Relaxed point defects in YHfGe (P4/nmm)

Each is one defect in a periodic cell, named by the atoms that it adds and removes. Nearby atoms may have rearranged, and its site needn't be the most stable one. Unless it was free, the lattice is the bulk crystal's, which may come from another functional.

One Y vacancy (Ge16Hf16Y15, net moment 4.5 μB), relaxed in r2SCAN:
47
Lattice="0 -8.3444 7.8639 -8.3444 0 7.8639 -16.6888 -16.6888 15.7278" pbc="T T T"
Ge -1.082 -1.082 2.015
Y -5.259 -5.259 5.11
Y -1.023 -5.235 5.152
Y -5.235 -1.023 5.152
Ge -3.129 -3.129 5.82
Hf -3.129 -5.213 7.849
Hf -5.213 -3.129 7.849
Hf -5.216 -7.301 7.88
Hf -7.301 -5.216 7.88
Ge -9.387 -9.387 9.885
Ge -5.215 -9.387 9.885
Ge -9.387 -5.215 9.885
Y -7.301 -7.301 10.625
Y -13.579 -13.579 13.016
Y -9.343 -13.604 12.974
Y -9.368 -9.368 13.016
Y -13.604 -9.343 12.974
Ge -11.474 -11.474 13.684
Ge -7.301 -11.477 13.699
Ge -11.477 -7.301 13.699
Hf -9.387 -15.646 15.744
Hf -11.474 -13.557 15.713
Hf -13.557 -11.474 15.713
Hf -9.39 -11.473 15.713
Hf -15.646 -9.387 15.744
Hf -11.473 -9.39 15.713
Hf -13.547 -15.646 15.808
Hf -15.646 -13.547 15.808
Ge -13.521 -17.771 17.743
Ge -17.771 -13.521 17.743
Ge -13.521 -13.521 17.743
Y -11.451 -15.646 18.442
Y -15.646 -11.451 18.442
Y -11.474 -11.474 18.447
Y -17.688 -17.688 20.838
Ge -15.646 -19.814 21.563
Ge -19.814 -15.646 21.563
Ge -15.646 -15.646 21.651
Hf -17.734 -19.818 23.577
Hf -19.818 -17.734 23.577
Hf -17.745 -23.99 23.672
Hf -23.99 -17.745 23.672
Ge -21.904 -21.904 25.612
Y -19.841 -23.99 26.306
Y -23.99 -19.841 26.306
Y -19.818 -19.818 26.311
Ge -23.99 -23.99 29.525

One Hf vacancy (Ge16Hf15Y16, net moment 0.9 μB), relaxed in r2SCAN:
47
Lattice="0 -8.3444 7.8639 -8.3444 0 7.8639 -16.6888 -16.6888 15.7278" pbc="T T T"
Y -1.045 -5.203 5.146
Y -5.215 -0.979 5.117
Y -5.215 -5.204 5.157
Hf -5.215 -7.301 7.864
Hf -7.301 -5.216 7.864
Hf -3.129 -5.216 7.864
Ge -9.438 -9.383 9.857
Ge -5.215 -9.396 9.895
Ge -9.438 -5.219 9.857
Y -7.312 -7.301 10.571
Y -13.56 -13.624 12.981
Y -9.385 -13.548 13.01
Y -13.56 -9.398 13.021
Y -9.39 -9.4 13.01
Ge -7.357 -7.301 13.621
Ge -11.478 -11.524 13.735
Ge -7.297 -11.423 13.735
Ge -11.465 -7.301 13.697
Hf -9.404 -15.646 15.724
Hf -15.472 -13.733 15.728
Hf -11.647 -13.733 15.728
Hf -13.56 -11.49 15.732
Hf -9.387 -11.474 15.728
Hf -15.645 -9.387 15.728
Hf -11.474 -9.387 15.728
Ge -17.681 -17.728 17.721
Ge -17.681 -13.564 17.721
Ge -13.56 -17.787 17.835
Ge -13.56 -13.504 17.835
Y -15.658 -11.471 18.445
Y -11.461 -11.471 18.445
Y -15.581 -15.646 18.475
Y -11.538 -15.646 18.475
Y -17.73 -17.744 20.874
Ge -19.763 -15.646 21.484
Ge -15.642 -19.869 21.599
Ge -19.822 -19.767 21.599
Ge -15.654 -15.646 21.561
Hf -17.716 -23.99 23.588
Hf -21.904 -19.802 23.596
Hf -17.732 -19.818 23.592
Hf -23.817 -17.558 23.592
Hf -19.991 -17.558 23.592
Ge -21.904 -21.895 25.623
Y -19.807 -23.99 26.299
Y -24.002 -19.82 26.309
Y -19.806 -19.82 26.309

One Ge vacancy (Ge15Hf16Y16, net moment 0.6 μB), relaxed in r2SCAN:
47
Lattice="0 -8.3444 7.8639 -8.3444 0 7.8639 -16.6888 -16.6888 15.7278" pbc="T T T"
Y -5.169 -5.169 5.129
Y -1.05 -5.209 5.132
Y -5.209 -1.05 5.132
Ge -3.129 -3.129 5.854
Hf -5.22 -7.301 7.866
Hf -1.038 -7.301 7.86
Hf -7.301 -5.22 7.866
Hf -3.137 -5.222 7.869
Hf -5.222 -3.137 7.869
Hf -7.301 -1.038 7.86
Ge -9.381 -9.381 9.897
Ge -5.222 -9.381 9.897
Ge -9.381 -5.222 9.897
Y -7.301 -7.301 10.591
Y -13.553 -13.553 12.996
Y -9.434 -13.513 12.992
Y -13.513 -9.434 12.992
Y -9.394 -9.394 12.996
Ge -11.474 -11.474 13.718
Ge -7.301 -11.499 13.692
Ge -11.499 -7.301 13.692
Ge -7.301 -7.301 13.687
Hf -13.565 -15.646 15.724
Hf -9.382 -15.646 15.729
Hf -15.646 -13.565 15.724
Hf -11.465 -13.567 15.733
Hf -13.567 -11.465 15.733
Hf -9.38 -11.482 15.733
Hf -15.646 -9.382 15.729
Hf -11.482 -9.38 15.733
Ge -17.733 -17.733 17.741
Ge -13.558 -17.733 17.741
Ge -17.733 -13.558 17.741
Ge -13.558 -13.558 17.741
Y -15.646 -15.646 18.442
Y -11.491 -15.646 18.464
Y -15.646 -11.491 18.464
Y -11.474 -11.474 18.452
Y -17.778 -17.778 20.856
Ge -15.646 -19.792 21.556
Ge -19.792 -15.646 21.556
Hf -17.725 -19.81 23.597
Hf -19.81 -17.725 23.597
Ge -21.911 -21.911 25.625
Y -19.801 -23.99 26.328
Y -23.99 -19.801 26.328
Y -19.818 -19.818 26.316
